Relaxed structures from a DFT study of the Si-terminated fluorite CoSi2(111) / CsCl-type IrAl(110) junction

They can include metastable forms and reference structures, such as a clean host or a free molecule. Learned potentials proposed many of the starting structures, and made any amorphous part.

The stack (39 Al, 32 Co, 39 Ir and 64 Si atoms), relaxed in r2SCAN under constraints:
174
Lattice="9.9366 0 0 -1.6129 10.0271 0 0 0 35" pbc="T T F"
Si 5.692 0.711 6.5
Si 9.217 1.964 6.5
Si 2.805 3.217 6.5
Si 6.33 4.471 6.5
Si -0.082 5.724 6.5
Si 3.442 6.978 6.5
Si 6.967 8.231 6.5
Si 0.555 9.484 6.5
Co 3.55 1.148 7.25
Co 7.075 2.402 7.25
Co 0.663 3.655 7.25
Co 4.187 4.909 7.25
Co 7.712 6.162 7.25
Co 1.3 7.415 7.25
Co 4.825 8.669 7.25
Co -1.587 9.922 7.25
Si 7.82 0.333 7.999
Si 1.408 1.586 7.999
Si 4.932 2.839 7.999
Si 8.457 4.093 7.999
Si 2.045 5.346 7.999
Si 5.57 6.6 7.999
Si -0.842 7.853 7.999
Si 2.682 9.106 7.999
Si 3.548 1.157 9.55
Si 7.073 2.41 9.55
Si 0.661 3.663 9.55
Si 4.186 4.917 9.55
Si 7.71 6.17 9.55
Si 1.298 7.423 9.55
Si 4.823 8.677 9.55
Si -1.589 9.93 9.55
Co 7.818 0.341 10.3
Co 1.406 1.594 10.3
Co 4.931 2.848 10.3
Co 8.455 4.101 10.3
Co 2.043 5.354 10.3
Co 5.568 6.608 10.3
Co -0.844 7.861 10.3
Co 2.68 9.115 10.3
Si 5.676 0.778 11.05
Si 9.2 2.032 11.05
Si 2.788 3.285 11.05
Si 6.313 4.539 11.05
Si -0.099 5.792 11.05
Si 3.425 7.045 11.05
Si 6.95 8.299 11.05
Si 0.538 9.552 11.05
Si 7.783 0.366 12.609
Si 1.416 1.596 12.6
Si 4.926 2.845 12.597
Si 8.469 4.118 12.595
Si 2.073 5.381 12.595
Si 5.571 6.66 12.602
Si -0.846 7.895 12.605
Si 2.668 9.119 12.606
Co 9.213 2.019 13.342
Co 2.791 3.291 13.341
Co 6.298 4.569 13.302
Co -0.065 5.821 13.336
Co 5.632 0.777 13.403
Co 3.449 7.082 13.381
Co 6.945 8.355 13.375
Co 0.536 9.566 13.388
Si 7.065 2.5 14.032
Si 7.698 6.243 14.017
Si 0.641 3.725 14.076
Si 4.173 4.982 14.098
Si 1.299 7.498 14.123
Si 3.5 1.235 14.177
Si 4.821 8.772 14.185
Si -1.595 10.001 14.192
Si 9.249 2.03 15.6
Si 2.739 3.26 15.576
Si 6.289 4.529 15.558
Si -0.089 5.774 15.57
Si 3.494 7.053 15.633
Si 6.977 8.335 15.644
Si 5.656 0.854 15.66
Si 0.528 9.57 15.65
Co 7.69 6.211 16.246
Co 7.08 2.525 16.27
Co 0.619 3.71 16.391
Co 4.171 4.916 16.422
Co 1.385 7.509 16.494
Co 3.384 1.282 16.636
Co 4.889 8.788 16.622
Co -1.529 9.872 16.63
Si 1.998 5.415 16.913
Si 5.587 6.601 16.901
Si 2.673 9.296 16.935
Si -0.802 7.712 17.017
Si 7.85 0.616 17.068
Si 8.378 4.253 17.093
Si 5.036 2.931 17.255
Si 1.164 1.702 17.451
Ir 2.693 3.495 18.134
Ir 6.707 2.31 18.905
Al 0.168 3.717 18.856
Ir 8.41 6.051 18.94
Ir 0.397 9.811 18.864
Al 4.277 1.139 18.969
Ir 9.332 1.06 18.999
Al 3.519 5.876 18.999
Al 0.8 7.147 18.994
Ir 3.008 8.446 19.034
Al 7.917 8.602 19.018
Al 6.184 4.758 19.05
Ir 5.664 7.269 19.104
Al 5.245 9.732 19.072
Al 2.475 4.144 20.786
Al 0.687 0.428 21.032
Ir 2.936 1.705 21.031
Al 5.201 2.952 20.971
Al -0.146 5.398 21.02
Al 1.701 9.197 21.042
Ir 5.615 0.445 21.102
Al 7.948 1.679 21.068
Ir 7.502 4.168 21.146
Ir 2.114 6.642 21.134
Al 7.102 6.657 21.093
Ir -0.564 7.933 21.08
Ir 0.228 2.923 21.173
Ir 4.805 5.405 21.155
Al 4.375 7.926 21.172
Ir 6.67 9.178 21.164
Ir 9.249 1.022 23.24
Al 4.249 1.071 23.193
Al 1.604 2.3 23.209
Ir 6.554 2.289 23.209
Al 8.848 3.541 23.233
Ir 3.866 3.553 23.192
Ir 1.193 4.8 23.215
Al 6.166 4.792 23.224
Al 3.46 6.053 23.239
Ir 8.449 6.064 23.216
Al 0.788 7.304 23.222
Ir 3.06 8.593 23.231
Al 8.042 8.56 23.235
Ir 0.38 9.813 23.196
Al 5.346 9.825 23.247
Ir 5.754 7.31 23.256
Al 0.654 0.417 25.342
Ir 5.622 0.417 25.342
Ir 2.936 1.67 25.342
Al 7.905 1.67 25.342
Ir 0.251 2.924 25.342
Al 5.219 2.924 25.342
Al 2.533 4.177 25.342
Ir 7.501 4.177 25.342
Al -0.153 5.43 25.342
Ir 4.816 5.43 25.342
Ir 2.13 6.684 25.342
Al 7.098 6.684 25.342
Ir -0.556 7.937 25.342
Al 4.412 7.937 25.342
Al 1.727 9.191 25.342
Ir 6.695 9.191 25.342
Al 4.279 1.043 27.472
Ir 9.248 1.043 27.472
Al 1.594 2.297 27.472
Ir 6.562 2.297 27.472
Ir 3.876 3.55 27.472
Al 8.844 3.55 27.472
Ir 1.19 4.804 27.472
Al 6.159 4.804 27.472
Al 3.473 6.057 27.472
Ir 8.441 6.057 27.472
Al 0.787 7.31 27.472
Ir 5.755 7.31 27.472
Ir 3.07 8.564 27.472
Al 8.038 8.564 27.472
Ir 0.384 9.817 27.472
Al 5.352 9.817 27.472

One of the parted halves (32 Co and 64 Si atoms), relaxed in r2SCAN with the first 48 atoms held:
96
Lattice="9.9366 0 0 -1.6129 10.0271 0 0 0 35" pbc="T T F"
Si 5.692 0.711 6.5
Si 9.217 1.964 6.5
Si 2.805 3.217 6.5
Si 6.33 4.471 6.5
Si -0.082 5.724 6.5
Si 3.442 6.978 6.5
Si 6.967 8.231 6.5
Si 0.555 9.484 6.5
Co 3.55 1.148 7.25
Co 7.075 2.402 7.25
Co 0.663 3.655 7.25
Co 4.187 4.909 7.25
Co 7.712 6.162 7.25
Co 1.3 7.415 7.25
Co 4.825 8.669 7.25
Co -1.587 9.922 7.25
Si 7.82 0.333 7.999
Si 1.408 1.586 7.999
Si 4.932 2.839 7.999
Si 8.457 4.093 7.999
Si 2.045 5.346 7.999
Si 5.57 6.6 7.999
Si -0.842 7.853 7.999
Si 2.682 9.106 7.999
Si 3.548 1.157 9.55
Si 7.073 2.41 9.55
Si 0.661 3.663 9.55
Si 4.186 4.917 9.55
Si 7.71 6.17 9.55
Si 1.298 7.423 9.55
Si 4.823 8.677 9.55
Si -1.589 9.93 9.55
Co 7.818 0.341 10.3
Co 1.406 1.594 10.3
Co 4.931 2.848 10.3
Co 8.455 4.101 10.3
Co 2.043 5.354 10.3
Co 5.568 6.608 10.3
Co -0.844 7.861 10.3
Co 2.68 9.115 10.3
Si 5.676 0.778 11.05
Si 9.2 2.032 11.05
Si 2.788 3.285 11.05
Si 6.313 4.539 11.05
Si -0.099 5.792 11.05
Si 3.425 7.045 11.05
Si 6.95 8.299 11.05
Si 0.538 9.552 11.05
Si 7.81 0.365 12.616
Si 1.398 1.618 12.616
Si 4.923 2.871 12.616
Si 8.447 4.124 12.616
Si 2.035 5.378 12.616
Si 5.56 6.631 12.616
Si -0.852 7.885 12.616
Si 2.673 9.138 12.616
Co 5.668 0.803 13.341
Co 9.192 2.056 13.342
Co 2.78 3.309 13.341
Co 6.305 4.562 13.342
Co -0.107 5.816 13.341
Co 3.418 7.069 13.342
Co 6.942 8.323 13.342
Co 0.53 9.576 13.341
Si 3.526 1.237 14.097
Si 7.051 2.491 14.097
Si 0.639 3.744 14.097
Si 4.164 4.998 14.097
Si 7.688 6.251 14.097
Si 1.276 7.505 14.097
Si 4.801 8.758 14.097
Si -1.611 10.011 14.097
Si 5.668 0.803 15.646
Si 9.193 2.056 15.646
Si 2.781 3.309 15.646
Si 6.306 4.563 15.646
Si -0.106 5.816 15.646
Si 3.419 7.069 15.646
Si 6.943 8.323 15.646
Si 0.531 9.577 15.646
Co 3.527 1.236 16.374
Co 7.052 2.489 16.375
Co 0.64 3.742 16.374
Co 4.165 4.995 16.374
Co 7.689 6.249 16.374
Co 1.278 7.503 16.373
Co 4.802 8.756 16.374
Co -1.61 10.009 16.374
Si 7.798 0.415 17.003
Si 1.386 1.668 17.003
Si 4.911 2.921 17.003
Si 8.436 4.175 17.003
Si 2.023 5.428 17.002
Si 5.548 6.682 17.003
Si -0.863 7.935 17.003
Si 2.661 9.188 17.002

One of the parted halves (40 Al and 40 Ir atoms), relaxed in r2SCAN with the first 32 atoms held:
80
Lattice="9.9366 0 0 -1.6129 10.0271 0 0 0 35" pbc="T T F"
Ir 3.581 0.854 25.465
Al 8.55 0.854 25.465
Ir 0.896 2.108 25.465
Al 5.864 2.108 25.465
Al 3.178 3.361 25.465
Ir 8.146 3.361 25.465
Al 0.492 4.615 25.465
Ir 5.461 4.615 25.465
Ir 2.775 5.868 25.465
Al 7.743 5.868 25.465
Ir 0.089 7.121 25.465
Al 5.057 7.121 25.465
Al 2.372 8.375 25.465
Ir 7.34 8.375 25.465
Al -0.314 9.628 25.465
Ir 4.654 9.628 25.465
Al 4.924 0.228 27.595
Ir 9.893 0.228 27.595
Al 2.239 1.481 27.595
Ir 7.207 1.481 27.595
Ir 4.521 2.735 27.595
Al 9.489 2.735 27.595
Ir 1.835 3.988 27.595
Al 6.804 3.988 27.595
Al 4.118 5.241 27.595
Ir 9.086 5.241 27.595
Al 1.432 6.495 27.595
Ir 6.4 6.495 27.595
Ir 3.715 7.748 27.595
Al 8.683 7.748 27.595
Ir 1.029 9.001 27.595
Al 5.997 9.001 27.595
Al 4.924 0.227 18.942
Al 2.239 1.482 18.942
Al 9.489 2.734 18.942
Al 6.804 3.989 18.942
Al 4.118 5.241 18.942
Al 1.433 6.495 18.942
Al 8.683 7.747 18.942
Al 5.998 9.002 18.942
Ir 9.893 0.228 19.183
Ir 7.206 1.482 19.183
Ir 4.522 2.735 19.183
Ir 1.835 3.989 19.183
Ir 9.087 5.241 19.183
Ir 6.4 6.495 19.183
Ir 3.716 7.748 19.183
Ir 1.028 9.002 19.183
Al 8.549 0.854 21.178
Al 5.864 2.108 21.179
Al 3.178 3.361 21.178
Al 0.493 4.614 21.179
Al 7.743 5.868 21.178
Al 5.057 7.122 21.179
Al 2.372 8.375 21.178
Al -0.314 9.628 21.179
Ir 3.581 0.854 21.265
Ir 0.895 2.108 21.265
Ir 8.146 3.361 21.265
Ir 5.461 4.615 21.264
Ir 2.775 5.868 21.265
Ir 0.089 7.121 21.265
Ir 7.34 8.375 21.265
Ir 4.654 9.628 21.265
Al 4.924 0.228 23.34
Ir 9.892 0.228 23.349
Al 2.238 1.481 23.34
Ir 7.207 1.481 23.349
Ir 4.521 2.735 23.349
Al 9.489 2.734 23.34
Ir 1.835 3.988 23.349
Al 6.803 3.988 23.339
Al 4.118 5.241 23.34
Ir 9.086 5.241 23.349
Al 1.432 6.495 23.34
Ir 6.401 6.495 23.349
Ir 3.715 7.748 23.349
Al 8.683 7.748 23.339
Ir 1.029 9.002 23.349
Al 5.997 9.002 23.339
